Relaxed structures: R-3m RbSmS2(0001) on Pbcn MgTe2O5(010)

6 cells of RbSmS2(0001) on 2 of MgTe2O5(010), with [1-100] along [100]; the film is strained by +0.7% and −4.3% in the plane and +1.1% along its normal. The learned potential PET-MAD placed the film on the substrate, for up to three pairs of terminations. DFT then relaxed up to 6 Å on each side of the interface, with the rest of the substrate held and the rest of the film rigid, and the same atoms of each slab alone.

The interface (16 Mg, 80 O, 18 Rb, 36 S, 18 Sm and 32 Te atoms), relaxed in r2SCAN+rVV10:
200
Lattice="0 7.2171 0 -11.8787 0 0 0 0 60.48" pbc="T T F"
O -11.806 1.145 7.704
O -5.866 1.145 7.704
O -8.987 6.09 7.708
O -3.048 6.09 7.708
O -10.397 3.613 7.755
O -4.457 3.613 7.755
Mg -7.425 0.007 8.059
Mg -1.486 0.007 8.059
Te -11.842 2.694 8.721
Te -5.902 2.694 8.721
Te -8.953 4.534 8.715
Te -3.013 4.534 8.715
O -7.969 1.411 9.328
O -2.03 1.411 9.328
O -6.882 5.818 9.324
O -0.942 5.818 9.324
O -10.826 2.221 10.254
O -4.887 2.221 10.254
O -9.966 4.995 10.254
O -4.027 4.995 10.254
Te -8.934 0.961 10.87
Te -2.995 0.961 10.87
Te -11.852 6.255 10.867
Te -5.912 6.255 10.867
O -7.421 0.005 11.796
O -1.482 0.005 11.796
O -8.643 2.546 11.807
O -2.704 2.546 11.807
O -6.207 4.669 11.803
O -0.268 4.669 11.803
Mg -10.395 3.606 11.862
Mg -4.455 3.606 11.862
O -10.394 0 13.148
O -4.455 0 13.148
Mg -7.424 3.609 13.095
Mg -1.485 3.609 13.095
O -11.584 2.534 13.194
O -5.644 2.534 13.194
O -9.204 4.683 13.194
O -3.265 4.683 13.194
Te -11.844 0.96 14.137
Te -5.905 0.96 14.137
Te -8.944 6.257 14.137
Te -3.004 6.257 14.137
O -7.819 2.232 14.662
O -1.88 2.232 14.662
O -7.029 4.985 14.662
O -1.09 4.985 14.662
O -10.789 1.376 15.624
O -4.85 1.376 15.624
O -9.999 5.841 15.624
O -4.059 5.841 15.624
Te -8.874 2.648 16.149
Te -2.935 2.648 16.149
Te -5.974 4.569 16.149
Te -0.035 4.569 16.149
O -8.614 1.075 17.092
O -2.674 1.075 17.092
O -7.424 3.609 17.139
O -1.485 3.609 17.139
O -6.235 6.142 17.092
O -0.295 6.142 17.092
Mg -10.394 0 17.192
Mg -4.455 0 17.192
Mg -7.424 0 18.388
Mg -1.485 0 18.388
O -10.394 3.609 18.441
O -4.455 3.609 18.441
O -11.584 1.075 18.488
O -5.644 1.075 18.488
O -9.204 6.142 18.488
O -3.265 6.142 18.488
Te -11.844 2.648 19.43
Te -5.905 2.648 19.43
Te -8.944 4.569 19.43
Te -3.004 4.569 19.43
O -7.819 1.376 19.956
O -1.88 1.376 19.956
O -7.029 5.841 19.956
O -1.09 5.841 19.956
O -10.789 2.232 20.918
O -4.85 2.232 20.918
O -9.999 4.985 20.918
O -4.059 4.985 20.918
Te -8.874 0.96 21.443
Te -2.935 0.96 21.443
Te -5.974 6.257 21.443
Te -0.035 6.257 21.443
O -7.424 0 22.432
O -1.485 0 22.432
O -8.614 2.534 22.385
O -2.674 2.534 22.385
O -6.235 4.683 22.385
O -0.295 4.683 22.385
Mg -10.394 3.609 22.485
Mg -4.455 3.609 22.485
Mg -7.419 3.597 23.709
Mg -1.486 3.595 23.721
O -11.623 2.527 23.768
O -5.668 2.525 23.763
O -9.182 4.665 23.789
O -3.251 4.657 23.811
O -10.401 7.204 23.785
O -4.45 7.202 23.785
Te -5.935 0.952 24.707
Te -0.008 0.95 24.708
Te -8.875 6.253 24.702
Te -2.927 6.255 24.705
O -7.843 2.21 25.33
O -7.011 4.986 25.327
O -1.049 4.977 25.317
O -1.927 2.187 25.387
O -10.899 1.423 26.223
O -4.948 1.422 26.226
O -9.809 5.825 26.261
O -3.843 5.855 26.281
Te -8.91 2.746 26.784
Te -3.001 2.779 26.82
Te -6.025 4.585 26.891
Te -0.083 4.588 26.893
Mg -10.362 0.015 27.525
Mg -4.424 0.029 27.553
O -7.476 3.652 27.818
O -1.563 3.704 27.812
O -6.082 6.193 27.789
O -0.153 6.21 27.768
O -8.871 1.251 27.882
O -3.023 1.353 28.02
Rb -1.128 2.306 30.384
Rb -5.059 2.505 30.429
Rb -8.893 2.513 30.483
S -8.98 0.115 32.49
S -5.015 0.129 32.468
S -1.059 0.091 32.528
S -10.972 3.679 32.465
S -6.98 3.706 32.523
S -3.043 3.681 32.473
Sm -10.961 1.313 34.038
Sm -6.996 1.316 34.047
Sm -3.037 1.316 34.042
Sm -1.059 4.95 33.972
Sm -8.988 4.968 33.978
Sm -5.006 4.973 33.983
S -6.997 6.16 35.55
S -8.979 2.584 35.56
S -5.016 2.586 35.564
S -1.06 2.579 35.565
S -10.959 6.151 35.555
S -3.037 6.157 35.558
Rb -8.978 0.208 37.874
Rb -5.018 0.208 37.874
Rb -1.058 0.208 37.874
Rb -10.957 3.817 37.874
Rb -6.998 3.817 37.874
Rb -3.038 3.817 37.874
S -10.957 1.409 40.2
S -6.997 1.409 40.2
S -3.038 1.409 40.2
S -8.977 5.018 40.2
S -5.018 5.018 40.2
S -1.058 5.018 40.2
Sm -8.978 2.614 41.733
Sm -5.018 2.614 41.733
Sm -1.058 2.614 41.733
Sm -10.957 6.222 41.733
Sm -6.998 6.222 41.733
Sm -3.038 6.222 41.733
S -8.977 0.21 43.266
S -5.018 0.21 43.266
S -1.058 0.21 43.266
S -10.957 3.819 43.266
S -6.997 3.819 43.266
S -3.038 3.819 43.266
Rb -10.957 1.411 45.592
Rb -6.998 1.411 45.592
Rb -3.038 1.411 45.592
Rb -8.978 5.02 45.592
Rb -5.018 5.02 45.592
Rb -1.058 5.02 45.592
S -8.98 2.64 47.896
S -5.02 2.64 47.896
S -1.061 2.64 47.896
S -10.959 6.287 47.901
S -7 6.287 47.901
S -3.04 6.287 47.901
Sm -10.961 3.897 49.343
Sm -7.002 3.897 49.343
Sm -3.042 3.897 49.343
Sm -8.981 0.242 49.414
Sm -5.021 0.242 49.414
Sm -1.062 0.242 49.414
S -8.98 5.085 50.823
S -5.02 5.085 50.823
S -1.06 5.085 50.823
S -10.959 1.513 50.852
S -6.999 1.513 50.852
S -3.04 1.513 50.852
Rb -8.979 2.774 52.894
Rb -5.019 2.774 52.894
Rb -1.06 2.774 52.894

The strained slab of R-3m RbSmS2(0001) alone (18 Rb, 36 S and 18 Sm atoms), relaxed in r2SCAN+rVV10:
72
Lattice="0 7.2171 0 -11.8787 0 0 0 0 35.84" pbc="T T F"
Rb -8.965 2.408 6.678
Rb -5.006 2.408 6.679
Rb -1.049 2.408 6.678
S -8.966 0.098 8.693
S -5.007 0.098 8.693
S -1.048 0.098 8.693
S -10.946 3.673 8.657
S -6.986 3.673 8.658
S -3.027 3.673 8.658
Sm -10.946 1.295 10.246
Sm -6.987 1.295 10.246
Sm -3.027 1.295 10.247
Sm -8.966 4.95 10.171
Sm -5.007 4.95 10.172
Sm -1.047 4.95 10.172
S -8.967 2.573 11.747
S -5.007 2.573 11.748
S -1.047 2.573 11.747
S -10.946 6.135 11.739
S -6.987 6.135 11.74
S -3.027 6.135 11.74
Rb -8.967 0.191 14.058
Rb -5.007 0.191 14.058
Rb -1.047 0.191 14.058
Rb -10.946 3.799 14.058
Rb -6.987 3.799 14.058
Rb -3.027 3.799 14.058
S -10.946 1.391 16.385
S -6.986 1.391 16.385
S -3.027 1.391 16.385
S -8.966 5 16.385
S -5.007 5 16.385
S -1.047 5 16.385
Sm -8.967 2.596 17.918
Sm -5.007 2.596 17.918
Sm -1.048 2.596 17.918
Sm -10.946 6.205 17.918
Sm -6.987 6.205 17.918
Sm -3.027 6.205 17.918
S -8.966 0.192 19.45
S -5.007 0.192 19.45
S -1.047 0.192 19.45
S -10.946 3.801 19.45
S -6.987 3.801 19.45
S -3.027 3.801 19.45
Rb -10.946 1.394 21.777
Rb -6.987 1.394 21.777
Rb -3.027 1.394 21.777
Rb -8.967 5.002 21.777
Rb -5.007 5.002 21.777
Rb -1.047 5.002 21.777
S -8.969 2.622 24.08
S -5.009 2.622 24.08
S -1.05 2.622 24.08
S -10.948 6.269 24.085
S -6.989 6.269 24.085
S -3.029 6.269 24.085
Sm -10.95 3.879 25.528
Sm -6.991 3.879 25.528
Sm -3.031 3.879 25.528
Sm -8.97 0.225 25.598
Sm -5.01 0.225 25.598
Sm -1.05 0.225 25.598
S -10.948 1.495 27.037
S -6.988 1.495 27.037
S -3.029 1.495 27.037
S -8.969 5.067 27.008
S -5.009 5.067 27.008
S -1.05 5.067 27.008
Rb -8.968 2.756 29.078
Rb -5.008 2.756 29.078
Rb -1.048 2.756 29.078
